Relaxed crystal structures

RhW7Se16 (Amm2), relaxed in r2SCAN+rVV10:
{"group": "Amm2", "cell": {"a": 13.115, "b": 6.555, "c": 11.595}, "sites": [["Rh", "2a", 0, 0, 0], ["W", "2a", 0, 0, 0.4616], ["W", "2b", 0.5, 0, 0.1364], ["W", "2b", 0.5, 0, 0.6357], ["W", "4d", 0, 0.2471, 0.212], ["W", "4e", 0.5, 0.2498, 0.3862], ["Se", "4c", 0.1254, 0, 0.626], ["Se", "4c", 0.1337, 0, 0.1466], ["Se", "4c", 0.373, 0, 0.4697], ["Se", "4c", 0.3735, 0, 0.9703], ["Se", "8f", 0.1225, 0.2384, 0.8833], ["Se", "8f", 0.3734, 0.2495, 0.7202]]}

AgW7Se16 (Cm), relaxed in r2SCAN+rVV10:
{"group": "Cm", "cell": {"a": 11.572, "b": 6.711, "c": 13.107, "beta": 90.47}, "sites": [["Ag", "2a", 0, 0, 0], ["W", "2a", 0.2034, 0, 0.4879], ["W", "2a", 0.5402, 0, 0.983], ["W", "2a", 0.7039, 0, 0.4881], ["W", "4b", 0.287, 0.2361, 0.9857], ["W", "4b", 0.4534, 0.25, 0.4878], ["Se", "2a", 0.0353, 0, 0.3618], ["Se", "2a", 0.0377, 0, 0.6135], ["Se", "2a", 0.1892, 0, 0.1072], ["Se", "2a", 0.2161, 0, 0.8509], ["Se", "2a", 0.5363, 0, 0.3626], ["Se", "2a", 0.5379, 0, 0.6138], ["Se", "2a", 0.7093, 0, 0.1083], ["Se", "2a", 0.7106, 0, 0.8622], ["Se", "4b", 0.2853, 0.2498, 0.362], ["Se", "4b", 0.288, 0.2499, 0.6137], ["Se", "4b", 0.4432, 0.2114, 0.1215], ["Se", "4b", 0.4556, 0.2426, 0.8609]]}

PdW7Se16 (P1), relaxed in r2SCAN+rVV10:
{"group": "P1", "cell": {"a": 6.741, "b": 6.588, "c": 13.133, "alpha": 89.51, "beta": 89.35, "gamma": 59.94}, "sites": [["Pd", "1a", 0.9026, 0.3392, 0.2651], ["W", "1a", 0.1675, 0.1669, 0.75], ["W", "1a", 0.811, 0.8488, 0.2469], ["W", "1a", 0.1661, 0.6674, 0.7502], ["W", "1a", 0.3331, 0.3331, 0.2479], ["W", "1a", 0.6672, 0.1668, 0.7503], ["W", "1a", 0.3232, 0.8418, 0.2492], ["W", "1a", 0.6675, 0.6667, 0.75], ["Se", "1a", 0.8378, 0.3327, 0.624], ["Se", "1a", 0.2184, 0.1453, 0.3881], ["Se", "1a", 0.1788, 0.1616, 0.1221], ["Se", "1a", 0.8334, 0.3309, 0.876], ["Se", "1a", 0.8367, 0.8338, 0.6239], ["Se", "1a", 0.1472, 0.6774, 0.3719], ["Se", "1a", 0.1494, 0.6782, 0.1248], ["Se", "1a", 0.8324, 0.8309, 0.8763], ["Se", "1a", 0.3379, 0.3338, 0.6243], ["Se", "1a", 0.6723, 0.1888, 0.366], ["Se", "1a", 0.6415, 0.1569, 0.1111], ["Se", "1a", 0.3323, 0.3318, 0.876], ["Se", "1a", 0.3374, 0.8322, 0.6246], ["Se", "1a", 0.6567, 0.6802, 0.3789], ["Se", "1a", 0.6657, 0.6423, 0.1336], ["Se", "1a", 0.3333, 0.8309, 0.8762]]}

VW7Se16 (P-6m2), relaxed in r2SCAN+rVV10:
{"group": "P-6m2", "cell": {"a": 6.615, "c": 13.008}, "sites": [["V", "1a", 0, 0, 0], ["W", "1d", "1/3", "2/3", 0.5], ["W", "3j", 0.4998, 0.5002, 0], ["W", "3k", 0.8333, 0.1667, 0.5], ["Se", "2g", 0, 0, 0.3723], ["Se", "2h", "1/3", "2/3", 0.1276], ["Se", "6n", 0.5001, 0.4999, 0.3722], ["Se", "6n", 0.8361, 0.1639, 0.125]]}

TaW7Se16 (P-6m2), relaxed in r2SCAN+rVV10:
{"group": "P-6m2", "cell": {"a": 6.645, "c": 13.02}, "sites": [["Ta", "1a", 0, 0, 0], ["W", "1d", "1/3", "2/3", 0.5], ["W", "3j", 0.5003, 0.4997, 0], ["W", "3k", 0.8333, 0.1667, 0.5], ["Se", "2g", 0, 0, 0.3728], ["Se", "2h", "1/3", "2/3", 0.1266], ["Se", "6n", 0.5, 0.5, 0.3728], ["Se", "6n", 0.8315, 0.1685, 0.1282]]}

AuW7Se16 (Cm), relaxed in r2SCAN+rVV10:
{"group": "Cm", "cell": {"a": 11.59, "b": 6.734, "c": 13.097, "beta": 90.8}, "sites": [["Au", "2a", 0, 0, 0], ["W", "2a", 0.2173, 0, 0.4837], ["W", "2a", 0.556, 0, 0.9802], ["W", "2a", 0.7177, 0, 0.4839], ["W", "4b", 0.3005, 0.2362, 0.9795], ["W", "4b", 0.4672, 0.2501, 0.4834], ["Se", "2a", 0.0484, 0, 0.3576], ["Se", "2a", 0.0522, 0, 0.609], ["Se", "2a", 0.1982, 0, 0.0969], ["Se", "2a", 0.2328, 0, 0.8439], ["Se", "2a", 0.5493, 0, 0.3585], ["Se", "2a", 0.5523, 0, 0.6094], ["Se", "2a", 0.7237, 0, 0.1042], ["Se", "2a", 0.7239, 0, 0.8564], ["Se", "4b", 0.2982, 0.2498, 0.3578], ["Se", "4b", 0.3026, 0.2499, 0.6093], ["Se", "4b", 0.456, 0.2091, 0.1182], ["Se", "4b", 0.4731, 0.2456, 0.8598]]}

IrW7Se16 (Amm2), relaxed in r2SCAN+rVV10:
{"group": "Amm2", "cell": {"a": 13.122, "b": 6.557, "c": 11.592}, "sites": [["Ir", "2a", 0, 0, 0], ["W", "2a", 0, 0, 0.4608], ["W", "2b", 0.5, 0, 0.1343], ["W", "2b", 0.5, 0, 0.6336], ["W", "4d", 0, 0.2453, 0.2088], ["W", "4e", 0.5, 0.2497, 0.3842], ["Se", "4c", 0.1256, 0, 0.6241], ["Se", "4c", 0.1355, 0, 0.1444], ["Se", "4c", 0.373, 0, 0.4677], ["Se", "4c", 0.3735, 0, 0.9682], ["Se", "8f", 0.1221, 0.2381, 0.8809], ["Se", "8f", 0.3735, 0.2495, 0.7182]]}

NbW7Se16 (P-6m2), relaxed in r2SCAN+rVV10:
{"group": "P-6m2", "cell": {"a": 6.648, "c": 13.015}, "sites": [["Nb", "1a", 0, 0, 0], ["W", "1d", "1/3", "2/3", 0.5], ["W", "3j", 0.5011, 0.4989, 0], ["W", "3k", 0.8333, 0.1667, 0.5], ["Se", "2g", 0, 0, 0.3728], ["Se", "2h", "1/3", "2/3", 0.126], ["Se", "6n", 0.5, 0.5, 0.3728], ["Se", "6n", 0.8312, 0.1688, 0.1285]]}

PtW7Se16 (P1), relaxed in r2SCAN+rVV10:
{"group": "P1", "cell": {"a": 6.762, "b": 6.587, "c": 13.151, "alpha": 89.37, "beta": 89.2, "gamma": 59.78}, "sites": [["Pt", "1a", 0.9084, 0.3413, 0.2673], ["W", "1a", 0.1678, 0.167, 0.7499], ["W", "1a", 0.8091, 0.8475, 0.2444], ["W", "1a", 0.1663, 0.6675, 0.7502], ["W", "1a", 0.3314, 0.3336, 0.2471], ["W", "1a", 0.6676, 0.1667, 0.7504], ["W", "1a", 0.3173, 0.8468, 0.2513], ["W", "1a", 0.6679, 0.6667, 0.75], ["Se", "1a", 0.8386, 0.3327, 0.6242], ["Se", "1a", 0.2186, 0.147, 0.3908], ["Se", "1a", 0.177, 0.1631, 0.1218], ["Se", "1a", 0.8334, 0.3302, 0.8757], ["Se", "1a", 0.8375, 0.8339, 0.6241], ["Se", "1a", 0.1425, 0.679, 0.3715], ["Se", "1a", 0.148, 0.6797, 0.1246], ["Se", "1a", 0.8324, 0.83, 0.8761], ["Se", "1a", 0.3389, 0.3339, 0.6245], ["Se", "1a", 0.673, 0.1917, 0.3621], ["Se", "1a", 0.639, 0.1528, 0.1084], ["Se", "1a", 0.3321, 0.3313, 0.8757], ["Se", "1a", 0.3384, 0.8321, 0.6248], ["Se", "1a", 0.655, 0.6793, 0.3786], ["Se", "1a", 0.6626, 0.6332, 0.1365], ["Se", "1a", 0.3333, 0.8303, 0.8759]]}
